Relaxed point defects in Zn2SiO4 (Pbca)

Each is one defect in a periodic cell, named by the atoms that it adds and removes. Nearby atoms may have rearranged, and its site needn't be the most stable one. Unless it was free, the lattice is the bulk crystal's, which may come from another functional.

Rh in place of one Si atom (O64RhSi15Zn32, charge -2, atomic moments summing to 1 μB), loosely relaxed in r2SCAN:
112
Lattice="-6.1081 0 -9.6776 -6.1081 0 9.6776 -6.1081 10.9046 0" pbc="T T T"
Si -11.39 9.57 -8.502
Zn -9.479 7.181 -7.911
O -11.162 8.194 -7.625
O -9.7 5.302 -7.427
O -11.625 10.76 -7.401
O -7.145 2.76 -6.956
Zn -8.845 1.809 -6.631
Si -6.852 4.091 -6.01
Zn -11.316 10.199 -5.574
Zn -9.902 4.877 -5.532
O -5.523 3.836 -5.103
O -8.079 4.39 -4.981
O -9.649 9.418 -5.011
O -13.166 9.855 -5.019
O -12.448 6.978 -4.759
O -8.741 1.513 -4.666
O -5.238 1.065 -4.594
O -9.842 6.543 -4.466
Zn -7.102 0.72 -4.027
Si -10.036 1.342 -3.687
Si -3.926 1.364 -3.685
Zn -7.774 6.095 -3.743
Si -11.234 6.805 -3.683
Zn -11.866 3.703 -3.114
Zn -5.775 3.739 -3.065
Zn -9.51 9.168 -3.033
O -4.107 2.714 -2.758
O -10.214 2.685 -2.737
O -11.656 5.585 -2.665
O -11.162 8.142 -2.715
O -9.798 0.106 -2.647
O -3.662 0.155 -2.616
O -6.026 5.512 -2.472
O -6.689 0.113 -2.221
O -7.202 2.641 -2.163
O -8.757 5.666 -2.064
O -14.266 8.186 -2.12
O -8.245 8.225 -1.917
Zn -8.812 3.74 -1.817
Zn -12.588 9.132 -1.816
Zn -6.537 9.215 -1.749
Si -6.978 1.341 -1.182
Si -14.519 6.822 -1.246
Si -8.454 6.875 -0.987
Zn -5.317 6.486 -0.909
Zn -10.137 0.663 -0.819
Zn -4.018 0.725 -0.786
Zn -11.257 6.11 -0.809
O -13.179 6.394 -0.428
O -8.273 1.045 -0.246
O -2.181 1.128 -0.21
O -11.789 1.485 -0.205
O -5.681 1.515 -0.207
O -15.721 6.892 -0.163
O -7.137 6.621 -0.062
O -9.742 6.964 0.007
O -2.603 4.019 0.118
O -8.646 3.894 0.157
O -11.275 4.328 0.198
O -5.191 4.472 0.213
O -12.695 9.37 0.176
O -6.603 9.508 0.24
O -10.106 9.871 0.22
O -16.192 9.864 0.257
Zn -7.026 4.795 0.738
Zn -13.143 4.745 0.756
Zn -14.33 10.203 0.777
Zn -8.271 10.223 0.822
Si -9.962 3.999 1.114
Si -3.897 4.148 1.12
Si -11.394 9.533 1.153
Zn -11.903 1.712 1.775
Zn -5.742 1.751 1.759
O -10.165 2.602 1.966
O -4.072 2.753 1.997
O -11.201 8.224 2.118
O -9.687 5.141 2.225
Zn -9.569 7.091 2.163
O -11.666 10.768 2.205
O -12.766 5.303 2.58
O -6.702 5.294 2.612
O -14.68 10.738 2.615
O -8.595 10.829 2.643
O -8.079 8.311 2.698
O -7.088 2.7 2.799
O -14.241 8.178 2.769
Zn -6.464 7.199 2.948
Zn -8.801 1.725 3.028
Zn -12.53 7.189 3.135
Si -6.832 4.069 3.685
Si -14.454 9.524 3.688
Si -8.344 9.595 3.698
Zn -11.32 10.186 4.036
Zn -9.973 4.74 4.122
O -9.566 6.703 4.368
O -5.477 3.978 4.596
O -13.165 9.838 4.632
O -8.071 4.302 4.719
O -9.655 9.477 4.662
O -5.234 1.088 5.049
O -8.744 1.488 5.001
O -12.465 7.003 5.002
Zn -8.021 6.226 5.447
Zn -7.082 0.707 5.599
Rh -10.805 6.475 5.972
Zn -9.749 9.022 6.628
O -8.858 5.725 7.239
O -6.791 0.192 7.441
O -11.188 8.128 7.539
O -7.169 2.777 7.597
Zn -8.859 3.808 7.821
Si -6.999 1.407 8.516

Rh in place of one Si atom (O64RhSi15Zn32, atomic moments summing to 1 μB), loosely relaxed in r2SCAN:
112
Lattice="-6.1081 0 -9.6776 -6.1081 0 9.6776 -6.1081 10.9046 0" pbc="T T T"
Si -11.388 9.562 -8.511
Zn -9.477 7.184 -7.846
O -11.175 8.19 -7.622
O -9.709 5.297 -7.425
O -11.629 10.764 -7.423
O -7.117 2.752 -6.89
Zn -8.817 1.764 -6.626
Si -6.881 4.116 -5.99
Zn -9.989 4.796 -5.569
Zn -11.316 10.213 -5.588
O -5.559 3.999 -5.03
O -8.142 4.405 -5
O -9.651 9.426 -5.014
O -13.168 9.835 -5.023
O -8.731 1.505 -4.657
O -12.556 6.969 -4.736
O -5.235 1.095 -4.61
O -9.95 6.536 -4.553
Zn -7.088 0.706 -4.035
Zn -8.051 6.179 -3.955
Si -10.032 1.378 -3.683
Si -3.918 1.381 -3.698
Si -11.304 6.818 -3.702
Zn -11.895 3.701 -3.093
Zn -5.803 3.705 -3.051
Zn -9.517 9.194 -3.04
O -10.219 2.728 -2.759
O -4.096 2.749 -2.792
O -11.676 5.59 -2.677
O -11.167 8.149 -2.74
O -9.79 0.178 -2.597
O -3.657 0.176 -2.62
O -5.763 5.528 -2.413
O -6.708 0.125 -2.218
O -8.628 5.63 -2.174
O -7.179 2.674 -2.123
O -14.262 8.211 -2.084
O -8.175 8.188 -2.04
Zn -8.825 3.731 -1.831
Zn -12.558 9.148 -1.802
Zn -6.525 9.212 -1.752
Si -6.964 1.349 -1.164
Si -14.513 6.847 -1.209
Si -8.385 6.845 -1.102
Zn -10.123 0.728 -0.76
Zn -3.998 0.714 -0.783
Zn -11.287 6.117 -0.837
Zn -5.244 6.333 -0.699
O -13.178 6.424 -0.392
O -8.255 1.065 -0.213
O -2.163 1.117 -0.191
O -11.779 1.523 -0.17
O -5.656 1.508 -0.204
O -9.704 6.957 -0.151
O -7.114 6.581 -0.114
O -15.718 6.952 -0.125
O -8.684 3.908 0.137
O -2.609 4.018 0.132
O -11.296 4.357 0.197
O -5.201 4.443 0.245
O -12.684 9.377 0.178
O -6.605 9.462 0.224
O -16.204 9.858 0.223
O -10.088 9.85 0.214
Zn -7.062 4.745 0.764
Zn -13.153 4.756 0.76
Zn -14.333 10.188 0.761
Zn -8.254 10.242 0.827
Si -9.983 4.052 1.107
Si -3.891 4.122 1.146
Si -11.381 9.533 1.15
Zn -11.874 1.734 1.809
Zn -5.727 1.722 1.765
Zn -9.512 7.151 1.845
O -4.058 2.737 2.03
O -10.173 2.714 2.064
O -11.172 8.193 2.081
O -9.685 5.247 2.174
O -11.647 10.747 2.219
O -12.777 5.313 2.59
O -6.702 5.287 2.608
O -14.68 10.723 2.601
O -7.097 2.701 2.749
O -8.623 10.763 2.663
O -14.221 8.166 2.809
O -8.145 8.208 2.777
Zn -8.782 1.7 3.01
Zn -6.465 7.188 2.968
Zn -12.51 7.191 3.076
Si -6.857 4.049 3.661
Si -14.444 9.533 3.7
Si -8.364 9.539 3.727
Zn -9.958 4.576 3.976
Zn -11.305 10.214 4.058
O -5.542 3.951 4.616
O -9.774 6.513 4.602
O -13.156 9.848 4.647
O -8.132 4.28 4.661
O -9.668 9.407 4.716
O -8.732 1.488 4.991
O -12.59 7.029 5.01
O -5.227 1.086 5.063
Zn -8.053 6.114 5.509
Zn -7.083 0.714 5.627
Rh -10.987 6.688 6.027
Zn -9.605 9.195 6.717
O -8.88 5.747 7.294
O -11.142 8.111 7.389
O -6.744 0.191 7.468
O -7.178 2.768 7.609
Zn -8.868 3.794 7.852
Si -6.981 1.411 8.538

Rh in place of one Si atom (O64RhSi15Zn32, charge +2, atomic moments summing to 0.9 μB), loosely relaxed in r2SCAN:
112
Lattice="-6.1081 0 -9.6776 -6.1081 0 9.6776 -6.1081 10.9046 0" pbc="T T T"
Si -11.386 9.561 -8.514
Zn -9.594 7.199 -7.823
O -11.228 8.214 -7.573
O -9.728 5.311 -7.442
O -11.61 10.784 -7.446
O -7.022 2.776 -6.73
Zn -8.772 1.773 -6.58
Si -6.957 4.218 -5.958
Zn -10.138 4.734 -5.645
Zn -11.267 10.225 -5.618
O -8.268 4.454 -5.04
O -9.615 9.427 -5.009
O -13.112 9.838 -5.049
O -5.667 4.437 -4.885
O -10.173 6.55 -4.674
O -5.176 1.151 -4.636
O -8.68 1.496 -4.622
O -12.739 6.972 -4.64
Zn -7.027 0.692 -4.046
Zn -8.424 6.171 -4.021
Si -9.99 1.321 -3.666
Si -3.847 1.363 -3.713
Si -11.431 6.839 -3.682
Zn -5.755 3.566 -2.972
Zn -11.834 3.693 -3.02
Zn -9.517 9.186 -3.026
O -4.023 2.745 -2.819
O -10.192 2.659 -2.715
O -11.189 8.17 -2.749
O -9.752 0.084 -2.616
O -3.626 0.166 -2.626
O -11.663 5.607 -2.62
O -5.508 5.463 -2.412
O -6.672 0.143 -2.219
O -8.531 5.56 -2.212
O -7.162 2.68 -2.065
O -8.116 8.121 -2.128
O -14.244 8.15 -2.051
Zn -8.837 3.675 -1.764
Zn -12.57 9.174 -1.801
Zn -6.468 9.158 -1.785
Si -8.329 6.801 -1.155
Si -6.94 1.332 -1.131
Si -14.44 6.822 -1.101
Zn -10.098 0.663 -0.788
Zn -3.961 0.723 -0.793
Zn -11.298 6.166 -0.794
Zn -5.192 6.253 -0.617
O -8.245 1.059 -0.202
O -2.116 1.103 -0.207
O -5.623 1.499 -0.182
O -7.053 6.529 -0.18
O -9.643 6.943 -0.212
O -11.723 1.498 -0.133
O -13.139 6.537 -0.138
O -15.73 6.966 -0.123
O -8.69 3.934 0.196
O -2.589 3.939 0.192
O -11.284 4.365 0.202
O -5.186 4.391 0.245
O -12.665 9.422 0.174
O -6.573 9.428 0.178
O -16.184 9.808 0.231
O -10.041 9.857 0.182
Zn -13.131 4.648 0.728
Zn -7.043 4.716 0.817
Zn -14.333 10.187 0.78
Zn -8.205 10.251 0.808
Si -11.341 9.59 1.113
Si -9.986 4.129 1.152
Si -3.88 4.094 1.174
Zn -9.443 7.24 1.745
Zn -5.717 1.738 1.794
Zn -11.837 1.761 1.844
O -11.139 8.219 2.013
O -4.052 2.756 2.12
O -10.19 2.86 2.224
O -9.743 5.373 2.186
O -11.595 10.769 2.213
Zn -12.675 7.201 2.414
O -12.827 5.324 2.551
O -6.682 5.305 2.644
O -14.641 10.747 2.618
O -8.556 10.801 2.639
O -7.116 2.743 2.728
O -14.278 8.193 2.74
O -8.109 8.24 2.724
Zn -8.766 1.707 3.016
Zn -6.48 7.198 3.068
Si -6.909 4.064 3.684
Si -14.42 9.538 3.696
Si -8.305 9.565 3.686
Zn -9.998 4.531 3.914
Zn -11.252 10.203 4.036
O -8.221 4.317 4.636
O -9.615 9.381 4.648
O -13.102 9.782 4.629
O -5.635 3.936 4.686
O -12.94 7.096 4.92
O -8.649 1.46 4.996
O -9.916 6.468 4.974
O -5.174 1.055 5.056
Zn -7.009 0.669 5.637
Zn -8.107 5.998 5.719
Rh -11.506 6.531 5.804
Zn -9.504 9.107 6.601
O -11.189 8.061 6.935
O -6.654 0.143 7.478
O -8.59 5.589 7.517
O -7.105 2.712 7.621
Zn -8.79 3.681 7.917
Si -6.907 1.362 8.551
